Relaxed crystal structures

RbSb(AsO4)2 (P-3), relaxed in r2SCANh:
{"group": "P-3", "cell": {"a": 4.947, "c": 9.072}, "sites": [["Rb", "1a", 0, 0, 0], ["Sb", "1b", 0, 0, 0.5], ["As", "2d", "1/3", "2/3", 0.3019], ["O", "2d", "1/3", "2/3", 0.1233], ["O", "6g", 0.0297, 0.3321, 0.3713]]}

RbLuW2O8 (P-3m1), relaxed in r2SCANh:
{"group": "P-3m1", "cell": {"a": 5.937, "c": 7.635}, "sites": [["Rb", "1a", 0, 0, 0], ["Lu", "1b", 0, 0, 0.5], ["W", "2d", "1/3", "2/3", 0.25], ["O", "2d", "1/3", "2/3", 0.0232], ["O", "6i", 0.169, 0.831, 0.325]]}

RbLuW2O8 (C2/c), relaxed in r2SCANh:
{"group": "C2/c", "cell": {"a": 10.645, "b": 10.312, "c": 7.489, "beta": 130.57}, "sites": [["Rb", "4e", 0, 0.3021, 0.25], ["Lu", "4e", 0, 0.7264, 0.25], ["W", "8f", 0.1961, 0.0011, 0.7305], ["O", "8f", 0.3698, 0.9155, 0.8032], ["O", "8f", 0.0208, 0.8907, 0.4654], ["O", "8f", 0.2816, 0.1564, 0.8766], ["O", "8f", 0.1889, 0.9282, 0.9389]]}

RbBiW2O8 (C2/c), relaxed in r2SCANh:
{"group": "C2/c", "cell": {"a": 10.802, "b": 10.692, "c": 7.624, "beta": 130.83}, "sites": [["Rb", "4e", 0, 0.2984, 0.25], ["Bi", "4e", 0, 0.7218, 0.25], ["W", "8f", 0.1932, 0.0009, 0.7304], ["O", "8f", 0.3674, 0.92, 0.8061], ["O", "8f", 0.021, 0.8949, 0.4729], ["O", "8f", 0.2763, 0.1541, 0.8639], ["O", "8f", 0.1885, 0.9334, 0.938]]}

RbTlW2O8 (C2/c), relaxed in r2SCANh:
{"group": "C2/c", "cell": {"a": 10.914, "b": 10.356, "c": 7.474, "beta": 130.79}, "sites": [["Rb", "4e", 0, 0.2981, 0.25], ["Tl", "4e", 0, 0.7285, 0.25], ["W", "8f", 0.1981, 0.0002, 0.7257], ["O", "8f", 0.3597, 0.903, 0.797], ["O", "8f", 0.0127, 0.8907, 0.4592], ["O", "8f", 0.2962, 0.1494, 0.8731], ["O", "8f", 0.1882, 0.9347, 0.9378]]}

RbTlRe2O8 (I-4), relaxed in r2SCANh:
{"group": "I-4", "cell": {"a": 5.869, "c": 12.879}, "sites": [["Rb", "2b", 0, 0, 0.5], ["Tl", "2d", 0, 0.5, 0.75], ["Re", "2a", 0, 0, 0], ["Re", "2c", 0, 0.5, 0.25], ["O", "8g", 0.2101, 0.1182, 0.0765], ["O", "8g", 0.8802, 0.7093, 0.3264]]}

RbLuW2O8 (C2/c), relaxed in HSE06:
{"group": "C2/c", "cell": {"a": 10.751, "b": 10.364, "c": 7.52, "beta": 130.83}, "sites": [["Rb", "4e", 0, 0.3013, 0.25], ["Lu", "4e", 0, 0.7253, 0.25], ["W", "8f", 0.1953, 0.0004, 0.7297], ["O", "8f", 0.3646, 0.9119, 0.7993], ["O", "8f", 0.0184, 0.891, 0.4628], ["O", "8f", 0.2861, 0.1529, 0.8783], ["O", "8f", 0.1885, 0.9295, 0.9381]]}

RbLuW2O8 (Pbcn), relaxed in r2SCANh:
{"group": "Pbcn", "cell": {"a": 5.06, "b": 19.339, "c": 7.842}, "sites": [["Rb", "4c", 0.5, 0.2733, 0.25], ["Lu", "4c", 0, 0.0053, 0.25], ["W", "8d", 0.5209, 0.0946, 0.9832], ["O", "8d", 0.248, 0.0323, 0.008], ["O", "8d", 0.735, 0.0913, 0.1616], ["O", "8d", 0.7407, 0.0862, 0.8038], ["O", "8d", 0.4044, 0.1788, 0.98]]}

RbLuW2O8 (Pccm), relaxed in r2SCANh:
{"group": "Pccm", "cell": {"a": 4.991, "b": 9.281, "c": 7.782}, "sites": [["Rb", "2g", 0, 0.5, 0.25], ["Lu", "2e", 0, 0, 0.25], ["W", "4q", 0.5187, 0.1973, 0], ["O", "4q", 0.2499, 0.0606, 0], ["O", "8r", 0.7412, 0.1908, 0.1798], ["O", "4q", 0.3704, 0.3652, 0]]}

RbLuW2O8 (Pbcn), relaxed in HSE06:
{"group": "Pbcn", "cell": {"a": 5.085, "b": 19.499, "c": 7.936}, "sites": [["Rb", "4c", 0.5, 0.2731, 0.25], ["Lu", "4c", 0, 0.0056, 0.25], ["W", "8d", 0.5225, 0.094, 0.9824], ["O", "8d", 0.249, 0.0334, 0.0088], ["O", "8d", 0.7343, 0.0901, 0.1587], ["O", "8d", 0.7399, 0.0848, 0.8049], ["O", "8d", 0.4092, 0.1778, 0.9793]]}
